Relaxed point defects in Al2O3 (R-3c)

Each is one defect in a periodic cell, named by the atoms that it adds and removes. Nearby atoms may have rearranged, and its site needn't be the most stable one. Unless it was free, the lattice is the bulk crystal's, which may come from another functional.

One interstitial Cl atom (Al32ClO48, net moment 1 μB), relaxed in r2SCAN with the lattice free:
81
Lattice="-4.765 -8.3066 -0.01 -9.5987 0.0397 -0.0138 -0.0354 5.5478 -8.7398" pbc="T T T"
Al -9.621 0.003 -8.535
Al -4.799 0.028 -8.484
Al -7.226 4.184 -8.512
Al -2.4 4.181 -8.446
O -6.479 -2.487 -7.848
O -11.293 -2.633 -7.657
O -8.706 -1.344 -7.666
O -11.287 -0.1 -7.684
O -6.461 -0.063 -7.662
O -8.795 1.474 -7.742
O -1.446 2.66 -7.733
O -6.262 2.812 -7.675
O -8.906 4.053 -7.666
O -3.878 -1.377 -7.639
O -4.071 1.526 -7.638
O -4.07 4.088 -7.614
Al -4.862 -2.727 -6.883
Al -9.64 -2.71 -6.81
Al -7.133 1.404 -6.821
Al -2.415 1.352 -6.801
Al -9.513 2.579 -6.548
Al -7.221 -1.329 -6.353
Al -12.044 -1.349 -6.313
Al -4.807 2.802 -6.312
O -6.279 -3.713 -6.18
O -10.542 1.297 -5.577
O -10.339 -4.006 -5.478
O -12.984 -2.751 -5.452
O -8.275 -2.609 -5.456
O -10.415 -1.459 -5.463
O -5.537 -1.465 -5.461
O -7.944 0.144 -5.478
O -3.166 0.119 -5.46
O -5.714 1.401 -5.485
O -7.846 2.638 -5.543
O -3.164 2.658 -5.427
Cl -5.2 -4.721 -4.789
Al -7.391 -4.014 -4.726
Al -11.972 -4.131 -4.615
Al -9.625 0.022 -4.639
Al -4.821 0.043 -4.63
Al -7.211 1.407 -4.154
Al -9.657 -2.681 -4.131
Al -2.441 1.397 -4.076
Al -4.732 -2.647 -4.019
O -11.254 -5.394 -3.314
O -8.683 -4.099 -3.324
O -6.471 -2.863 -3.316
O -11.256 -2.811 -3.269
O -8.881 -1.212 -3.282
O -4.048 -1.203 -3.251
O -6.287 0.018 -3.294
O -1.472 0.01 -3.276
O -8.872 1.335 -3.295
O -4.12 1.298 -3.287
O -3.765 -4.051 -3.088
O -6.561 -5.571 -3.013
Al -9.602 -5.503 -2.469
Al -4.781 -5.539 -2.361
Al -7.212 -1.358 -2.447
Al -2.392 -1.345 -2.389
Al -7.181 -4.164 -1.958
Al -9.591 0.065 -1.961
Al -11.978 -4.086 -1.903
Al -4.813 0.042 -1.944
O -10.334 -6.785 -1.118
O -5.457 -6.795 -1.076
O -12.895 -5.493 -1.07
O -8.164 -5.506 -1.093
O -10.312 -4.24 -1.146
O -5.515 -4.234 -1.075
O -7.923 -2.631 -1.135
O -5.725 -1.359 -1.105
O -10.518 -1.322 -1.108
O -7.937 -0.085 -1.099
O -3.151 -0.071 -1.128
O -3.104 -2.603 -1.042
Al -9.597 -2.735 -0.357
Al -11.978 -6.895 -0.254
Al -7.186 -6.875 -0.329
Al -4.78 -2.735 -0.241
